Relaxed structures: Sc10Ga3Sb3

One point defect at a time was put into Sc10Ga3Sb3: Sc-on-Ga antisite; Ga-on-Sb antisite; Sb interstitial. The perfect cell has 32 atoms. Its lattice was held, and the atoms relaxed.

A neutral Sc-on-Ga antisite in Sc10Ga3Sb3 (P-62m), 32-atom cell, relaxed in r2SCAN:
{"group": "Amm2", "cell": {"a": 12.016, "b": 14.212, "c": 8.205}, "sites": [["Ga", "2b", 0.5, 0, 0.6115], ["Ga", "4d", 0, 0.1918, 0.2016], ["Ga", "4e", 0.5, 0.1958, 0.1979], ["Sb", "4c", 0.2319, 0, 0.4045], ["Sb", "8f", 0.2581, 0.1983, 0.8037], ["Sc", "2a", 0, 0, 0.1953], ["Sc", "2a", 0, 0, 0.574], ["Sc", "2b", 0.5, 0, 0.241], ["Sc", "4c", 0.246, 0, 0.7689], ["Sc", "4d", 0, 0.1228, 0.8689], ["Sc", "4e", 0.5, 0.12, 0.8828], ["Sc", "8f", 0.1226, 0.1818, 0.5046], ["Sc", "8f", 0.2537, 0.1185, 0.1231], ["Sc", "8f", 0.3813, 0.1615, 0.5009]]}

A neutral Sc-on-Ga antisite in Sc10Ga3Sb3 (P-62m), 32-atom cell, relaxed in PBEsol:
{"group": "Amm2", "cell": {"a": 11.833, "b": 14.099, "c": 8.14}, "sites": [["Ga", "2b", 0.5, 0, 0.3894], ["Ga", "4d", 0, 0.193, 0.7979], ["Ga", "4e", 0.5, 0.1968, 0.8021], ["Sb", "4c", 0.2325, 0, 0.596], ["Sb", "8f", 0.258, 0.1987, 0.1971], ["Sc", "2a", 0, 0, 0.4219], ["Sc", "2a", 0, 0, 0.8], ["Sc", "2b", 0.5, 0, 0.7597], ["Sc", "4c", 0.2486, 0, 0.2322], ["Sc", "4d", 0, 0.1232, 0.1274], ["Sc", "4e", 0.5, 0.1194, 0.1172], ["Sc", "8f", 0.1233, 0.1805, 0.4955], ["Sc", "8f", 0.253, 0.1184, 0.8782], ["Sc", "8f", 0.3806, 0.1616, 0.5]]}

A neutral Ga-on-Sb antisite in Sc10Ga3Sb3 (P-62m), 32-atom cell, relaxed in r2SCAN:
{"group": "Amm2", "cell": {"a": 12.016, "b": 14.212, "c": 8.205}, "sites": [["Ga", "2b", 0.5, 0, 0.4004], ["Ga", "4c", 0.2493, 0, 0.6076], ["Ga", "8f", 0.2508, 0.1967, 0.195], ["Sb", "2a", 0, 0, 0.3981], ["Sb", "4d", 0, 0.1988, 0.8008], ["Sb", "4e", 0.5, 0.1985, 0.8042], ["Sc", "2a", 0, 0, 0.7634], ["Sc", "2b", 0.5, 0, 0.7554], ["Sc", "4c", 0.2519, 0, 0.2394], ["Sc", "4d", 0, 0.1181, 0.1179], ["Sc", "4e", 0.5, 0.1133, 0.1276], ["Sc", "8f", 0.1315, 0.1678, 0.5004], ["Sc", "8f", 0.2501, 0.1197, 0.8805], ["Sc", "8f", 0.3704, 0.1597, 0.4961]]}

A neutral Ga-on-Sb antisite in Sc10Ga3Sb3 (P-62m), 32-atom cell, relaxed in PBEsol:
{"group": "Amm2", "cell": {"a": 11.833, "b": 14.099, "c": 8.14}, "sites": [["Ga", "2a", 0, 0, 0.5991], ["Ga", "4c", 0.2513, 0, 0.3935], ["Ga", "8f", 0.249, 0.1974, 0.8045], ["Sb", "2b", 0.5, 0, 0.601], ["Sb", "4d", 0, 0.199, 0.1962], ["Sb", "4e", 0.5, 0.1991, 0.1997], ["Sc", "2a", 0, 0, 0.2435], ["Sc", "2b", 0.5, 0, 0.2359], ["Sc", "4c", 0.2487, 0, 0.7612], ["Sc", "4d", 0, 0.1134, 0.873], ["Sc", "4e", 0.5, 0.118, 0.8823], ["Sc", "8f", 0.129, 0.1597, 0.5037], ["Sc", "8f", 0.2499, 0.1192, 0.1191], ["Sc", "8f", 0.369, 0.1679, 0.4999]]}

A neutral Sb interstitial in Sc10Ga3Sb3 (P-62m), 32-atom cell, relaxed in r2SCAN:
33
Lattice="8.2053 0 0 -4.1027 7.106 0 0 0 12.0163" pbc="T T T"
Sb 4.96 0 0.057
Ga 1.52 2.772 0.1
Ga 5.623 4.335 0.1
Sc -1.057 1.843 0.169
Sc 3.045 5.263 0.169
Sc 1.952 0 0.25
Sc 3.984 2.412 1.518
Sc -0.119 4.695 1.518
Sb 3.149 0 3.108
Sc 6.144 0 3.13
Sc 0.875 1.701 3.1
Sb 6.464 2.816 3.066
Sb 2.362 4.29 3.066
Sc 4.978 5.405 3.1
Sc 4.001 2.379 4.626
Sc -0.102 4.727 4.626
Sc 1.874 0 6.001
Ga 4.899 0 6.032
Sc 7.107 1.715 6.007
Ga 1.496 2.777 6.038
Ga 5.599 4.329 6.038
Sc 3.004 5.391 6.007
Sc 3.997 2.361 7.488
Sc -0.106 4.745 7.488
Sc 0.894 1.751 8.828
Sc 4.997 5.355 8.828
Sc 6.088 0 8.874
Sb 3.122 0 9.03
Sb 6.476 2.802 9.048
Sb 2.374 4.304 9.048
Ga 8.177 0 10.571
Sc 3.989 2.416 10.6
Sc -0.113 4.69 10.6

A neutral Sb interstitial in Sc10Ga3Sb3 (P-62m), 32-atom cell, relaxed in PBEsol:
33
Lattice="8.1401 0 0 -4.07 7.0495 0 0 0 11.8327" pbc="T T T"
Sb 4.931 0 0.046
Ga 1.503 2.738 0.082
Ga 5.573 4.312 0.082
Sc 1.962 0 0.23
Sc -1.067 1.853 0.158
Sc 3.003 5.196 0.158
Sc 3.955 2.388 1.498
Sc -0.115 4.661 1.498
Sc 0.871 1.689 3.045
Sb 6.413 2.798 3.023
Sb 2.343 4.251 3.023
Sc 4.941 5.361 3.045
Sb 3.131 0 3.058
Sc 6.098 0 3.071
Sc 3.97 2.359 4.551
Sc -0.1 4.69 4.551
Sc 1.857 0 5.913
Ga 4.855 0 5.942
Sc 7.052 1.701 5.917
Ga 1.488 2.76 5.948
Ga 5.558 4.289 5.948
Sc 2.982 5.348 5.917
Sc 3.964 2.338 7.388
Sc -0.106 4.712 7.388
Sc 6.012 0 8.747
Sc 0.899 1.761 8.705
Sc 4.969 5.289 8.705
Sb 3.08 0 8.914
Sb 6.431 2.77 8.917
Sb 2.361 4.279 8.917
Ga 8.101 0 10.411
Sc 3.96 2.395 10.431
Sc -0.11 4.655 10.431
